Relaxed structures from a DFT study of these cases:
- dicarbonyl(methylcyclopentadienyl)(nitrosyl)molybdenum adsorbed on a full inhibitor layer of acetylacetone (enol) (bound by Hacac + NH2* → C5H7O2* + NH3; 3.4 per nm²) on amorphous Si3N4 with 4.3 NH2 and 4.3 NH per nm²
- the reaction [C5H7O2]* + Mo(MeCp)(CO)2(NO) → [C5H7O2]Mo(MeCp)(CO)(NO)* + CO (Mo(MeCp)(CO)2(NO) = dicarbonyl(methylcyclopentadienyl)(nitrosyl)molybdenum) at a full inhibitor layer of acetylacetone (enol) (bound by Hacac + NH2* → C5H7O2* + NH3; 3.4 per nm²) on amorphous Si3N4 with 4.3 NH2 and 4.3 NH per nm²
- the reaction Mo(MeCp)(CO)2(NO) → Mo(MeCp)(CO)(NO)* + CO (Mo(MeCp)(CO)2(NO) = dicarbonyl(methylcyclopentadienyl)(nitrosyl)molybdenum) at a full inhibitor layer of acetylacetone (enol) (bound by Hacac + NH2* → C5H7O2* + NH3; 3.4 per nm²) on amorphous Si3N4 with 4.3 NH2 and 4.3 NH per nm²
- the reaction N-H* + Mo(MeCp)(CO)2(NO) → N-Mo(CO)2(NO)* + MeCpH (Mo(MeCp)(CO)2(NO) = dicarbonyl(methylcyclopentadienyl)(nitrosyl)molybdenum) at a full inhibitor layer of acetylacetone (enol) (bound by Hacac + NH2* → C5H7O2* + NH3; 3.4 per nm²) on amorphous Si3N4 with 4.3 NH2 and 4.3 NH per nm²
- dicarbonyl(methylcyclopentadienyl)(nitrosyl)molybdenum adsorbed on a full inhibitor layer of acetylacetone (enol) (bound by Hacac + NH2* → C5H7O2* + NH3; 3.4 per nm²), less one molecule per cell, on amorphous Si3N4 with 4.3 NH2 and 4.3 NH per nm²
- the reaction [C5H7O2]* + Mo(MeCp)(CO)2(NO) → [C5H7O2]Mo(MeCp)(CO)(NO)* + CO (Mo(MeCp)(CO)2(NO) = dicarbonyl(methylcyclopentadienyl)(nitrosyl)molybdenum) at a full inhibitor layer of acetylacetone (enol) (bound by Hacac + NH2* → C5H7O2* + NH3; 3.4 per nm²), less one molecule per cell, on amorphous Si3N4 with 4.3 NH2 and 4.3 NH per nm²
- the reaction Mo(MeCp)(CO)2(NO) → Mo(MeCp)(CO)(NO)* + CO (Mo(MeCp)(CO)2(NO) = dicarbonyl(methylcyclopentadienyl)(nitrosyl)molybdenum) at a full inhibitor layer of acetylacetone (enol) (bound by Hacac + NH2* → C5H7O2* + NH3; 3.4 per nm²), less one molecule per cell, on amorphous Si3N4 with 4.3 NH2 and 4.3 NH per nm²
- the reaction N-H* + Mo(MeCp)(CO)2(NO) → N-Mo(CO)2(NO)* + MeCpH (Mo(MeCp)(CO)2(NO) = dicarbonyl(methylcyclopentadienyl)(nitrosyl)molybdenum) at a full inhibitor layer of acetylacetone (enol) (bound by Hacac + NH2* → C5H7O2* + NH3; 3.4 per nm²), less one molecule per cell, on amorphous Si3N4 with 4.3 NH2 and 4.3 NH per nm²

They can include metastable forms and reference structures, such as a clean host or a free molecule. Learned potentials proposed many of the starting structures, and made any amorphous part.

A slab (C28H55MoN43O11Si31), relaxed in r2SCAN+rVV10 with the first 39 atoms held:
169
Lattice="10.7284 0 0 0.5929 10.8538 0 0 0 30" pbc="T T F"
H 2.188 4.547 6
H 5.754 2.33 6.18
H 10.494 4.261 6.169
H 3.997 7.335 6.398
H 6.981 8.052 6.418
H 3.483 2.948 6.589
H 6.258 10.457 6.727
H 5.228 4.859 6.786
Si 1.007 4.577 6.898
H 1.956 8.568 7.009
H 10.335 1.802 7.178
N 3.734 6.919 7.282
Si 5.192 1.868 7.478
N 3.711 2.662 7.536
N 8.811 6.255 7.483
H 2.967 10.382 7.474
N 5.474 0.144 7.553
H 8.732 0.884 7.606
H 11.187 8.916 7.608
N 0.959 6.191 7.706
Si 7.428 7.49 7.714
N 8.138 0.096 7.828
Si 4.791 5.75 7.882
Si 2.231 7.385 7.867
N 10.335 8.554 8.019
N 1.193 3.546 8.275
Si 10.277 6.88 8.401
N 3.258 10.443 8.433
Si 10.619 2.415 8.501
N 6.178 6.616 8.522
Si 6.697 0.455 8.707
N 6.376 2.136 8.839
Si 2.889 3.427 8.774
Si 9.291 9.658 8.783
Si 8.696 4.95 8.914
N 7.897 8.588 8.904
N 9.094 3.269 8.985
N 3.942 4.813 9.137
N 2.371 7.853 9.543
N 0.546 1.133 9.549
Si 2.266 0.798 9.613
Si 3.489 9.265 9.637
Si 7.495 3.026 9.839
N 9.794 5.967 9.786
N 7.275 4.739 9.897
N 3.069 2.274 10.005
N 4.987 8.64 10.019
Si 6.646 8.92 10.043
Si 6.426 6.2 10.215
N 7.116 10.531 10.348
N 9.661 10.513 10.312
Si 3.931 5.099 10.824
N 3.433 10.572 10.804
Si 10.544 0.255 10.889
Si 1.966 7.077 11.11
N 7.05 7.585 11.089
N 5.014 6.293 11.244
N 2.314 5.344 11.324
Si 10.025 5.755 11.449
N 7.774 2.436 11.45
Si 8.444 10.344 11.511
Si 3.667 2.453 11.619
N 4.656 3.795 11.601
Si 4.707 7.956 11.634
N 0.98 9.682 11.631
N 11.107 7.056 11.74
N 10.514 4.11 11.779
N 3.041 7.991 12.143
N 4.757 1.272 12.198
N 10.504 1.362 12.241
Si 9.433 2.763 12.278
Si 1.417 4.229 12.339
Si 4.397 10.703 12.259
Si 10.655 8.568 12.432
N 8.971 8.862 12.366
Si 6.455 1.72 12.53
H 5.092 4.067 12.471
N 8.727 6.033 12.534
Si 7.929 7.517 12.52
N 2.226 2.709 12.597
N 5.294 9.281 12.603
N 7.43 0.392 12.914
Si 2.159 9.352 12.871
Si 1.275 1.371 13.199
H 8.528 5.287 13.197
N 2.955 10.837 13.307
H 5.315 9.085 13.607
O 6.249 2.861 13.733
H 3.668 5.993 13.735
H 7.755 10.655 13.692
N 9.051 3.222 13.87
O 1.174 4.858 13.892
O 6.985 7.589 13.905
N 0.88 8.774 13.883
H 3.753 4.276 14.198
H 9.774 3.693 14.411
H 8.613 2.53 14.461
H 6.236 5.22 14.478
C 3.456 5.275 14.531
H 1.007 8.08 14.608
O 0.734 1.612 14.749
H 10.099 10.791 14.768
C 2.007 5.247 14.851
O 5.569 0.285 14.956
C 6.316 3.161 15.024
H 9.319 8.503 14.955
H 9.265 6.746 15.072
O 4.403 8.16 15.071
H 3.362 1.799 15.233
C 7.369 7.711 15.185
C 6.613 4.595 15.287
H 7.698 4.73 15.338
H 4.038 5.546 15.405
C 8.825 7.669 15.458
C 9.266 0.131 15.815
H 9.143 1.209 15.915
C 1.406 1.264 15.872
C 5.726 0.914 16.004
C 2.688 1.984 16.074
C 6.129 2.297 16.063
H 2.493 3.06 16.112
O 10.072 4.768 16.113
C 1.562 5.597 16.091
C 5.032 7.977 16.114
H 8.935 10.474 16.084
H 6.2 4.921 16.239
C 6.47 7.845 16.196
H 9.032 7.757 16.52
C 10.959 5.446 16.638
C 0.918 0.36 16.746
C 10.969 10.498 16.707
H 2.31 6.009 16.755
H 3.175 1.684 16.999
H 6.205 2.75 17.044
H 6.895 7.826 17.192
H 5.101 10.536 17.235
C 5.447 0.229 17.324
H 3.263 8.197 17.316
C 4.293 7.86 17.429
H 9.836 2.87 17.503
O 10.791 9.537 17.453
H 6.823 10.344 17.514
H 1.54 0.115 17.6
H 4.306 6.814 17.755
H 10.815 7.245 17.796
C 10.712 6.165 17.94
H 5.397 0.92 18.166
H 7.761 1.278 18.159
H 4.792 8.422 18.221
H 9.717 5.931 18.316
C 9.697 2.352 18.443
H 1.343 3.693 18.694
O 6.701 5.26 18.725
H 0.731 5.888 18.688
C 8.593 1.523 18.797
N 7.411 4.555 19.348
H 1.977 2.234 19.448
C 10.591 2.401 19.543
C 1.221 3.019 19.542
C 8.794 1.069 20.122
Mo 8.523 3.414 20.21
H 1.431 3.568 20.46
C 10.021 1.615 20.592
H 8.141 0.41 20.674
C 9.512 4.885 21.087
H 10.47 1.431 21.556
O 10.142 5.723 21.561
C 7.319 3.28 21.776
O 6.61 3.161 22.674

A slab (C28H55MoN43O11Si31), relaxed in r2SCAN+rVV10 with the first 39 atoms held:
169
Lattice="10.7284 0 0 0.5929 10.8538 0 0 0 30" pbc="T T F"
H 2.188 4.547 6
H 5.754 2.33 6.18
H 10.494 4.261 6.169
H 3.997 7.335 6.398
H 6.981 8.052 6.418
H 3.483 2.948 6.589
H 6.258 10.457 6.727
H 5.228 4.859 6.786
Si 1.007 4.577 6.898
H 1.956 8.568 7.009
H 10.335 1.802 7.178
N 3.734 6.919 7.282
Si 5.192 1.868 7.478
N 3.711 2.662 7.536
N 8.811 6.255 7.483
H 2.967 10.382 7.474
N 5.474 0.144 7.553
H 8.732 0.884 7.606
H 11.187 8.916 7.608
N 0.959 6.191 7.706
Si 7.428 7.49 7.714
N 8.138 0.096 7.828
Si 4.791 5.75 7.882
Si 2.231 7.385 7.867
N 10.335 8.554 8.019
N 1.193 3.546 8.275
Si 10.277 6.88 8.401
N 3.258 10.443 8.433
Si 10.619 2.415 8.501
N 6.178 6.616 8.522
Si 6.697 0.455 8.707
N 6.376 2.136 8.839
Si 2.889 3.427 8.774
Si 9.291 9.658 8.783
Si 8.696 4.95 8.914
N 7.897 8.588 8.904
N 9.094 3.269 8.985
N 3.942 4.813 9.137
N 2.371 7.853 9.543
N 0.546 1.133 9.549
Si 2.267 0.798 9.613
Si 3.489 9.265 9.637
Si 7.495 3.026 9.839
N 9.794 5.967 9.786
N 7.275 4.739 9.896
N 3.069 2.274 10.005
N 4.987 8.639 10.02
Si 6.646 8.919 10.043
Si 6.426 6.2 10.215
N 7.116 10.531 10.348
N 9.661 10.514 10.31
Si 3.93 5.099 10.823
N 3.434 10.571 10.805
Si 10.543 0.256 10.888
Si 1.965 7.077 11.109
N 7.05 7.584 11.089
N 5.013 6.292 11.244
N 2.313 5.343 11.32
Si 10.026 5.755 11.449
N 7.773 2.438 11.452
Si 8.445 10.345 11.509
Si 3.667 2.452 11.619
N 4.655 3.795 11.601
Si 4.705 7.955 11.635
N 0.98 9.683 11.629
N 11.106 7.057 11.741
N 10.514 4.11 11.777
N 3.038 7.991 12.145
N 4.757 1.271 12.194
N 10.502 1.362 12.241
Si 9.432 2.765 12.28
Si 1.416 4.227 12.334
Si 4.398 10.703 12.261
Si 10.654 8.571 12.432
N 8.97 8.862 12.364
Si 6.455 1.719 12.531
H 5.094 4.067 12.471
N 8.727 6.03 12.533
Si 7.932 7.516 12.519
N 2.224 2.707 12.595
N 5.293 9.278 12.604
N 7.436 0.392 12.913
Si 2.157 9.354 12.87
Si 1.272 1.37 13.199
H 8.531 5.288 13.201
N 2.955 10.837 13.309
H 5.325 9.087 13.609
O 6.253 2.859 13.739
H 3.683 5.988 13.709
H 7.754 10.65 13.685
N 9.053 3.225 13.873
O 1.179 4.861 13.883
O 6.999 7.585 13.912
N 0.876 8.783 13.885
H 3.76 4.27 14.171
H 9.778 3.698 14.41
H 8.626 2.528 14.465
H 6.269 5.194 14.547
C 3.469 5.271 14.505
H 1.004 8.086 14.608
O 0.714 1.603 14.746
C 2.023 5.252 14.834
H 9.461 0.072 14.857
O 5.528 0.253 14.888
C 6.311 3.119 15.04
H 9.312 6.788 15.035
H 9.324 8.549 14.978
O 4.423 8.135 15.092
H 3.336 1.815 15.216
C 7.393 7.705 15.188
C 6.622 4.544 15.348
H 7.706 4.672 15.43
H 4.056 5.538 15.377
C 8.852 7.686 15.454
C 9.226 0.21 15.914
C 1.384 1.298 15.88
C 5.657 0.862 15.952
H 9.082 1.282 16.068
C 2.668 2.018 16.058
C 6.097 2.231 16.051
H 2.472 3.094 16.074
O 10.087 4.796 16.127
C 1.589 5.602 16.075
C 5.059 7.944 16.128
C 6.498 7.823 16.205
H 8.907 10.522 16.165
H 6.181 4.85 16.295
H 9.061 7.739 16.519
C 10.996 5.448 16.644
H 2.347 6 16.736
C 0.895 0.426 16.789
C 10.944 10.57 16.785
H 3.157 1.747 16.989
H 6.169 2.65 17.048
H 4.951 10.488 17.095
C 5.298 0.165 17.243
H 6.929 7.803 17.197
C 4.327 7.808 17.447
H 3.304 8.172 17.351
O 10.767 9.622 17.549
H 6.655 10.268 17.463
H 1.53 0.203 17.64
H 4.309 6.751 17.738
H 10.972 7.212 17.868
C 10.804 6.135 17.974
H 5.214 0.849 18.087
H 9.627 3.202 18.087
H 7.879 0.975 18.249
H 4.844 8.335 18.251
H 9.801 5.958 18.352
H 0.816 5.773 18.693
O 7.343 5.698 18.79
H 10.812 2.203 18.921
C 9.963 2.875 19.072
O 3.907 3.061 19.112
C 7.953 1.247 19.291
C 7.098 4.715 19.34
N 4.99 3.058 19.568
H 10.318 3.748 19.62
C 8.893 2.166 19.83
Mo 6.67 3.02 20.255
H 6.98 10.838 20.27
C 7.176 0.716 20.361
C 8.677 2.218 21.234
C 7.619 1.316 21.565
C 6.103 4.068 21.83
H 9.244 2.817 21.931
H 7.244 1.111 22.555
O 5.782 4.647 22.771

A slab (C28H55MoN43O11Si31), relaxed in r2SCAN+rVV10 with the first 39 atoms held:
169
Lattice="10.7284 0 0 0.5929 10.8538 0 0 0 30" pbc="T T F"
H 2.188 4.547 6
H 5.754 2.33 6.18
H 10.494 4.261 6.169
H 3.997 7.335 6.398
H 6.981 8.052 6.418
H 3.483 2.948 6.589
H 6.258 10.457 6.727
H 5.228 4.859 6.786
Si 1.007 4.577 6.898
H 1.956 8.568 7.009
H 10.335 1.802 7.178
N 3.734 6.919 7.282
Si 5.192 1.868 7.478
N 3.711 2.662 7.536
N 8.811 6.255 7.483
H 2.967 10.382 7.474
N 5.474 0.144 7.553
H 8.732 0.884 7.606
H 11.187 8.916 7.608
N 0.959 6.191 7.706
Si 7.428 7.49 7.714
N 8.138 0.096 7.828
Si 4.791 5.75 7.882
Si 2.231 7.385 7.867
N 10.335 8.554 8.019
N 1.193 3.546 8.275
Si 10.277 6.88 8.401
N 3.258 10.443 8.433
Si 10.619 2.415 8.501
N 6.178 6.616 8.522
Si 6.697 0.455 8.707
N 6.376 2.136 8.839
Si 2.889 3.427 8.774
Si 9.291 9.658 8.783
Si 8.696 4.95 8.914
N 7.897 8.588 8.904
N 9.094 3.269 8.985
N 3.942 4.813 9.137
N 2.371 7.853 9.543
N 0.545 1.133 9.549
Si 2.266 0.798 9.613
Si 3.489 9.265 9.637
Si 7.495 3.026 9.839
N 9.795 5.966 9.786
N 7.275 4.739 9.896
N 3.068 2.275 10.006
N 4.987 8.639 10.018
Si 6.646 8.92 10.043
Si 6.426 6.2 10.215
N 7.116 10.531 10.347
N 9.662 10.513 10.312
Si 3.931 5.1 10.824
N 3.433 10.572 10.805
Si 10.544 0.254 10.89
Si 1.966 7.077 11.109
N 7.052 7.584 11.087
N 5.014 6.293 11.243
N 2.314 5.344 11.323
Si 10.026 5.754 11.448
N 7.774 2.436 11.452
Si 8.445 10.344 11.511
Si 3.667 2.453 11.62
N 4.656 3.795 11.601
Si 4.706 7.956 11.634
N 0.981 9.682 11.632
N 11.107 7.056 11.741
N 10.515 4.109 11.777
N 3.04 7.991 12.143
N 4.758 1.272 12.195
N 10.505 1.361 12.243
Si 9.433 2.762 12.278
Si 1.417 4.227 12.336
Si 4.398 10.703 12.26
Si 10.654 8.568 12.433
N 8.971 8.861 12.367
Si 6.454 1.72 12.533
H 5.096 4.066 12.47
N 8.727 6.03 12.532
Si 7.93 7.515 12.519
N 2.226 2.708 12.598
N 5.296 9.281 12.6
N 7.433 0.392 12.914
Si 2.16 9.352 12.872
Si 1.276 1.37 13.204
H 8.527 5.285 13.194
N 2.956 10.836 13.309
H 5.319 9.085 13.605
O 6.246 2.862 13.737
H 3.667 6.001 13.723
H 7.755 10.652 13.689
N 9.051 3.223 13.869
O 1.176 4.859 13.889
O 6.987 7.583 13.903
N 0.88 8.776 13.885
H 3.758 4.284 14.183
H 9.777 3.692 14.409
H 8.617 2.528 14.46
H 6.247 5.209 14.51
C 3.459 5.281 14.518
H 1.006 8.083 14.612
O 0.727 1.607 14.751
C 2.012 5.249 14.843
H 10.096 10.838 14.771
O 5.551 0.28 14.925
C 6.327 3.143 15.032
H 9.331 8.481 14.969
H 9.26 6.723 15.07
O 4.405 8.161 15.061
C 7.37 7.704 15.183
H 3.352 1.781 15.272
C 6.623 4.576 15.313
H 7.707 4.715 15.369
H 4.043 5.553 15.391
C 8.827 7.646 15.462
C 9.242 0.143 15.818
H 9.093 1.216 15.948
C 1.381 1.278 15.89
C 5.725 0.889 15.983
C 2.666 1.992 16.098
C 6.15 2.264 16.06
H 2.478 3.069 16.105
O 10.084 4.747 16.121
C 1.572 5.587 16.088
C 5.032 7.983 16.105
H 8.916 10.46 16.055
C 6.47 7.849 16.191
H 6.202 4.892 16.265
H 9.029 7.722 16.526
C 10.981 5.409 16.65
C 10.938 10.516 16.723
C 0.879 0.39 16.774
H 2.325 5.991 16.752
H 3.134 1.711 17.038
H 6.247 2.694 17.051
H 6.892 7.831 17.187
H 5.072 10.536 17.205
C 5.438 0.193 17.291
H 3.265 8.223 17.303
C 4.29 7.873 17.419
O 10.754 9.556 17.469
H 6.787 10.274 17.455
H 1.49 0.161 17.64
H 9.459 3.05 17.594
H 4.287 6.824 17.737
H 10.828 7.166 17.869
C 10.759 6.078 17.985
H 5.424 0.868 18.144
H 8.002 0.856 18.225
H 4.795 8.423 18.215
H 9.782 5.813 18.386
C 9.4 2.564 18.559
O 6.768 5.723 18.705
H 0.817 5.798 18.691
C 8.617 1.431 18.898
N 7.147 4.764 19.27
C 10.096 2.977 19.733
H 10.787 3.802 19.808
Mo 7.768 3.271 20.087
C 8.835 1.146 20.281
C 5.936 2.569 20.313
O 4.87 2.141 20.414
H 8.397 0.33 20.836
C 9.754 2.093 20.797
C 7.652 4.107 21.88
H 0.519 1.528 22.202
C 10.326 2.114 22.176
H 10.569 3.129 22.492
H 9.636 1.684 22.901
O 7.639 4.581 22.928

A slab (C20H48N42O8Si31), relaxed in r2SCAN+rVV10 with the first 39 atoms held:
149
Lattice="10.7284 0 0 0.5929 10.8538 0 0 0 27.5" pbc="T T F"
H 2.188 4.547 6
H 5.754 2.33 6.18
H 10.494 4.261 6.169
H 3.997 7.335 6.398
H 6.981 8.052 6.417
H 3.483 2.948 6.589
H 6.258 10.457 6.727
H 5.228 4.859 6.786
Si 1.007 4.577 6.898
H 1.956 8.568 7.009
H 10.335 1.802 7.178
N 3.734 6.919 7.282
Si 5.192 1.868 7.478
N 3.711 2.662 7.536
N 8.811 6.255 7.483
H 2.967 10.382 7.474
N 5.474 0.144 7.553
H 8.732 0.884 7.605
H 11.187 8.916 7.608
N 0.959 6.191 7.706
Si 7.428 7.49 7.714
N 8.138 0.096 7.828
Si 4.791 5.75 7.882
Si 2.231 7.385 7.867
N 10.335 8.554 8.019
N 1.193 3.546 8.275
Si 10.277 6.88 8.401
N 3.258 10.443 8.433
Si 10.619 2.415 8.501
N 6.178 6.616 8.522
Si 6.697 0.455 8.707
N 6.376 2.136 8.839
Si 2.889 3.427 8.774
Si 9.291 9.658 8.783
Si 8.696 4.95 8.914
N 7.897 8.588 8.904
N 9.094 3.269 8.985
N 3.942 4.813 9.137
N 2.371 7.853 9.543
Si 2.265 0.799 9.611
N 0.544 1.133 9.55
Si 3.489 9.264 9.635
Si 7.496 3.026 9.838
N 9.793 5.967 9.787
N 7.275 4.739 9.896
N 3.071 2.273 10.003
N 4.988 8.639 10.015
Si 6.646 8.92 10.043
Si 6.427 6.2 10.215
N 7.115 10.532 10.348
N 9.661 10.513 10.315
Si 3.931 5.1 10.824
N 3.431 10.571 10.801
Si 10.547 0.252 10.893
Si 1.964 7.078 11.111
N 7.054 7.585 11.088
N 5.016 6.292 11.245
N 2.313 5.344 11.323
N 7.777 2.435 11.448
Si 10.023 5.755 11.451
Si 8.443 10.347 11.514
Si 3.668 2.453 11.618
N 4.659 3.794 11.597
Si 4.706 7.956 11.631
N 0.983 9.677 11.63
N 11.105 7.056 11.744
N 10.51 4.11 11.782
N 3.042 7.991 12.143
N 4.758 1.271 12.197
N 10.511 1.357 12.25
Si 9.437 2.758 12.284
Si 1.415 4.229 12.339
Si 4.399 10.702 12.251
Si 10.653 8.57 12.437
N 8.97 8.864 12.373
Si 6.456 1.726 12.526
H 5.086 4.064 12.472
N 8.724 6.034 12.538
Si 7.928 7.52 12.522
N 2.229 2.712 12.592
N 5.302 9.284 12.59
N 7.425 0.394 12.918
Si 2.16 9.351 12.874
Si 1.286 1.371 13.204
H 8.534 5.295 13.21
N 2.962 10.834 13.301
H 5.318 9.082 13.593
O 6.213 2.849 13.736
H 7.753 10.66 13.701
H 3.638 6.015 13.772
N 9.051 3.19 13.879
O 1.166 4.853 13.891
O 6.978 7.595 13.904
N 0.878 8.783 13.887
H 3.759 4.288 14.193
H 9.749 3.697 14.42
H 6.236 5.224 14.398
H 8.649 2.478 14.473
C 3.44 5.273 14.55
H 0.994 8.11 14.633
O 0.794 1.619 14.769
H 9.524 0.098 14.859
C 1.992 5.214 14.868
C 6.373 3.182 15.01
O 4.376 8.165 14.992
H 9.284 8.508 15.006
O 5.685 0.266 15.112
H 3.468 1.696 15.144
H 9.235 6.75 15.101
C 6.619 4.634 15.23
C 7.333 7.708 15.19
H 7.696 4.804 15.311
H 4.018 5.534 15.43
C 8.785 7.665 15.492
C 9.342 0.154 15.934
C 1.511 1.226 15.852
C 2.831 1.893 16.011
C 6.016 0.926 16.098
C 6.326 2.334 16.072
H 2.681 2.974 16.084
O 10.015 4.767 16.057
C 1.54 5.506 16.119
C 4.976 8.036 16.059
H 9.21 1.211 16.182
H 6.164 4.974 16.158
C 6.407 7.848 16.179
H 9.038 10.446 16.186
C 10.931 5.338 16.649
H 8.981 7.739 16.558
C 1.047 0.305 16.723
C 11.099 10.441 16.702
H 2.286 5.876 16.811
H 3.342 1.543 16.906
H 6.51 2.803 17.033
H 6.81 7.846 17.184
H 3.16 8.313 17.171
C 4.206 8.076 17.36
O 10.97 9.413 17.364
H 6.592 10.069 17.387
H 1.712 0.015 17.528
C 6.067 0.295 17.472
H 4.282 7.108 17.866
H 6.983 0.574 17.996
C 10.711 5.911 18.028
H 10.879 6.993 18.01
H 4.635 8.814 18.043
H 5.231 0.666 18.073
H 9.698 5.696 18.363
H 0.701 5.489 18.735

A slab (C28H55MoN43O11Si31), relaxed in r2SCAN+rVV10 with the first 39 atoms held:
169
Lattice="10.7284 0 0 0.5929 10.8538 0 0 0 30" pbc="T T F"
H 2.188 4.547 6
H 5.754 2.33 6.18
H 10.494 4.261 6.169
H 3.997 7.335 6.398
H 6.981 8.052 6.418
H 3.483 2.948 6.589
H 6.258 10.457 6.727
H 5.228 4.859 6.786
Si 1.007 4.577 6.898
H 1.956 8.568 7.009
H 10.335 1.802 7.178
N 3.734 6.919 7.282
Si 5.192 1.868 7.478
N 3.711 2.662 7.536
N 8.811 6.255 7.483
H 2.967 10.382 7.474
N 5.474 0.144 7.553
H 8.732 0.884 7.606
H 11.187 8.916 7.608
N 0.959 6.191 7.706
Si 7.428 7.49 7.714
N 8.138 0.096 7.828
Si 4.791 5.75 7.882
Si 2.231 7.385 7.867
N 10.335 8.554 8.019
N 1.193 3.546 8.275
Si 10.277 6.88 8.401
N 3.258 10.443 8.433
Si 10.619 2.415 8.501
N 6.178 6.616 8.522
Si 6.697 0.455 8.707
N 6.376 2.136 8.839
Si 2.889 3.427 8.774
Si 9.291 9.658 8.783
Si 8.696 4.95 8.914
N 7.897 8.588 8.904
N 9.094 3.269 8.985
N 3.942 4.813 9.137
N 2.371 7.853 9.543
Si 2.264 0.798 9.611
N 0.543 1.133 9.552
Si 3.489 9.264 9.635
Si 7.495 3.026 9.838
N 9.794 5.967 9.786
N 7.276 4.738 9.897
N 3.07 2.273 10.004
N 4.988 8.639 10.014
Si 6.647 8.92 10.044
Si 6.428 6.201 10.214
N 7.117 10.531 10.348
N 9.661 10.508 10.318
Si 3.932 5.1 10.825
N 3.429 10.571 10.802
Si 10.544 0.253 10.895
Si 1.968 7.077 11.109
N 7.055 7.584 11.087
N 5.016 6.293 11.243
N 2.316 5.345 11.328
N 7.774 2.434 11.45
Si 10.027 5.755 11.448
Si 8.442 10.341 11.518
Si 3.67 2.455 11.617
N 4.662 3.795 11.598
Si 4.709 7.956 11.631
N 0.978 9.683 11.646
N 11.108 7.056 11.739
N 10.517 4.109 11.773
N 3.043 7.993 12.139
N 4.755 1.271 12.198
N 10.508 1.363 12.249
Si 4.396 10.703 12.249
Si 9.435 2.766 12.277
Si 1.416 4.232 12.342
Si 10.654 8.564 12.44
N 8.97 8.859 12.38
Si 6.455 1.721 12.528
H 5.092 4.065 12.472
N 8.733 6.032 12.537
Si 7.929 7.513 12.523
N 2.231 2.713 12.594
N 5.305 9.29 12.584
N 7.424 0.39 12.919
Si 2.162 9.345 12.878
Si 1.287 1.376 13.194
H 8.526 5.277 13.188
N 2.956 10.834 13.306
H 5.329 9.087 13.586
O 6.217 2.835 13.745
H 7.753 10.656 13.701
H 3.615 6.018 13.782
N 9.039 3.236 13.858
O 1.157 4.845 13.898
O 6.967 7.575 13.892
N 0.886 8.756 13.892
H 3.753 4.291 14.186
H 8.568 2.567 14.449
H 9.754 3.702 14.417
H 6.189 5.205 14.444
C 3.428 5.269 14.555
H 1.025 8.036 14.59
O 0.765 1.636 14.752
H 10.305 10.745 14.844
C 1.983 5.193 14.883
O 4.34 8.157 14.928
C 6.341 3.155 15.028
H 9.277 8.396 15.049
O 5.677 0.233 15.106
H 3.433 1.511 15.172
H 9.167 6.643 15.158
C 7.291 7.663 15.19
C 6.59 4.605 15.26
H 7.669 4.773 15.31
H 4.01 5.528 15.433
C 8.736 7.576 15.529
C 9.294 0.133 15.819
H 8.974 1.178 15.783
C 1.43 1.328 15.879
C 2.812 1.859 16.001
H 2.787 2.952 15.971
C 4.921 8.042 16.009
H 9.024 10.36 16.034
C 6.016 0.882 16.099
C 6.286 2.3 16.084
O 10.031 4.669 16.111
C 1.538 5.461 16.142
H 6.163 4.934 16.205
C 6.346 7.813 16.154
H 8.894 7.64 16.604
C 10.936 5.273 16.69
H 2.288 5.827 16.832
C 0.851 0.611 16.878
H 3.267 1.544 16.939
C 10.886 10.846 16.915
H 6.455 2.765 17.049
H 3.101 8.363 17.095
H 6.721 7.791 17.169
C 4.151 8.158 17.296
H 6.77 9.999 17.338
C 6.133 0.224 17.453
H 1.457 0.439 17.76
H 4.248 7.243 17.89
H 4.558 8.957 17.918
O 10.531 10.181 17.93
H 7.015 0.578 17.993
H 5.259 0.476 18.063
C 10.715 5.853 18.064
H 10.912 6.93 18.066
H 9.698 5.666 18.402
H 1.45 2.79 18.836
H 0.689 5.419 18.781
H 9.542 2.25 18.874
O 7.832 8.027 19.317
C 9.797 1.789 19.821
C 1.54 2.579 19.903
O 3.511 9.851 19.948
C 2.351 9.957 19.854
C 7.815 8.903 20.03
Mo 11.181 10.339 19.96
H 2.472 2.035 20.07
C 0.356 1.813 20.399
H 1.62 3.535 20.429
H 7.865 0.866 20.476
N 10.798 8.666 20.488
C 8.915 1.042 20.645
O 10.535 7.607 20.96
C 0.287 1.039 21.608
C 9.679 0.571 21.756
H 1.095 0.903 22.31
H 9.895 10.834 22.577
